Relaxed structures: Pnma YScO3(100) on Pnnm InS(100)

2 cells of YScO3(100) on 2 of InS(100), with [010] along [001]; the film is strained by +0.3% and −1.2% in the plane and +0.4% along its normal. The learned potential PET-MAD placed the film on the substrate, for up to three pairs of terminations. DFT then relaxed up to 6 Å on each side of the interface, with the rest of the substrate held and the rest of the film rigid, and the same atoms of each slab alone.

The strained slab of Pnma YScO3(100) alone (84 O, 28 Sc and 28 Y atoms), relaxed in r2SCAN+rVV10:
140
Lattice="7.9088 0 0 0 10.6999 0 0 0 32" pbc="T T F"
O 2.438 3.048 6.608
O 6.117 3.048 6.608
O 2.438 8.398 6.608
O 6.117 8.398 6.608
O 4.277 0.514 7.059
O 4.277 5.864 7.059
Y 0.323 3.68 7.259
Y 0.323 9.03 7.259
Sc 2.415 1.236 7.463
Sc 6.138 1.237 7.462
Sc 2.415 6.586 7.463
Sc 6.138 6.587 7.462
O 0.322 1.561 7.589
Y 4.277 3.788 7.643
O 0.322 6.911 7.589
Y 4.277 9.138 7.643
O 1.756 4.875 8.571
O 6.798 4.876 8.57
O 1.756 10.225 8.571
O 6.798 10.226 8.57
O 2.812 2.089 9.21
O 5.738 2.091 9.208
O 2.812 7.439 9.21
O 5.738 7.441 9.208
Y 0.323 0.938 9.877
O 4.277 4.475 9.9
Y 0.323 6.287 9.877
O 4.277 9.825 9.9
Sc 2.32 3.798 10.262
Sc 6.234 3.798 10.258
Sc 2.32 9.148 10.262
Sc 6.234 9.148 10.258
O 0.322 3.095 10.496
O 0.322 8.445 10.496
Y 4.276 1.214 10.668
Y 4.276 6.564 10.668
O 1.752 0.066 11.405
O 6.796 0.066 11.404
O 1.752 5.416 11.405
O 6.796 5.416 11.404
O 2.844 2.755 12.018
O 5.725 2.755 12.021
O 2.844 8.105 12.018
O 5.725 8.104 12.021
O 4.272 0.401 12.806
Y 0.314 3.879 12.751
O 4.272 5.751 12.806
Y 0.314 9.229 12.751
Sc 2.298 1.092 13.131
Sc 6.253 1.09 13.131
Sc 2.298 6.442 13.131
Sc 6.253 6.44 13.131
O 0.322 1.778 13.456
Y 4.283 3.653 13.507
O 0.322 7.128 13.456
Y 4.283 9.003 13.507
O 1.754 4.777 14.24
O 6.781 4.774 14.237
O 1.754 10.127 14.24
O 6.781 10.124 14.237
O 2.827 2.1 14.892
O 5.708 2.099 14.89
O 2.827 7.45 14.892
O 5.708 7.449 14.89
Y 0.328 0.975 15.623
Y 0.328 6.325 15.623
O 4.278 4.451 15.674
O 4.278 9.801 15.674
Sc 2.299 3.764 15.998
Sc 6.255 3.764 15.998
Sc 2.299 9.114 15.998
Sc 6.255 9.114 15.998
O 0.319 3.075 16.323
O 0.319 8.425 16.323
Y 4.268 1.204 16.377
Y 4.268 6.554 16.377
O 1.77 0.08 17.108
O 6.801 0.077 17.113
O 1.77 5.43 17.108
O 6.801 5.427 17.113
O 2.844 2.755 17.757
O 5.725 2.755 17.759
O 2.844 8.105 17.757
O 5.725 8.104 17.759
O 4.272 0.401 18.544
Y 0.314 3.879 18.489
O 4.272 5.751 18.544
Y 0.314 9.229 18.489
Sc 2.298 1.092 18.869
Sc 6.253 1.09 18.869
Sc 2.298 6.442 18.869
Sc 6.253 6.44 18.869
O 0.322 1.778 19.194
Y 4.283 3.653 19.245
O 0.322 7.128 19.194
Y 4.283 9.003 19.245
O 1.754 4.777 19.979
O 6.781 4.774 19.976
O 1.754 10.127 19.979
O 6.781 10.124 19.976
O 2.846 2.116 20.586
O 5.707 2.116 20.586
O 2.846 7.466 20.586
O 5.707 7.466 20.586
Y 0.32 0.966 21.338
Y 0.32 6.315 21.338
O 4.273 4.435 21.485
O 4.273 9.785 21.485
Sc 2.277 3.731 21.732
Sc 6.272 3.73 21.737
Sc 2.277 9.081 21.732
Sc 6.272 9.08 21.737
Y 4.274 1.244 22.115
O 0.32 3.056 22.096
Y 4.274 6.593 22.115
O 0.32 8.405 22.096
O 1.781 0.086 22.791
O 6.766 0.088 22.789
O 1.781 5.436 22.791
O 6.766 5.438 22.789
O 2.846 2.653 23.418
O 5.702 2.652 23.418
O 2.846 8.003 23.418
O 5.702 8.002 23.418
O 4.275 0.606 24.396
Y 0.322 3.732 24.36
O 4.275 5.956 24.396
Y 0.322 9.081 24.36
Sc 2.186 0.933 24.535
Sc 6.364 0.933 24.535
Sc 2.186 6.283 24.535
Sc 6.364 6.283 24.535
Y 4.274 3.843 24.73
Y 4.274 9.193 24.73
O 0.321 1.652 24.933
O 0.321 7.002 24.933
O 2.164 4.472 25.395
O 6.385 4.47 25.391
O 2.164 9.822 25.395
O 6.385 9.82 25.391
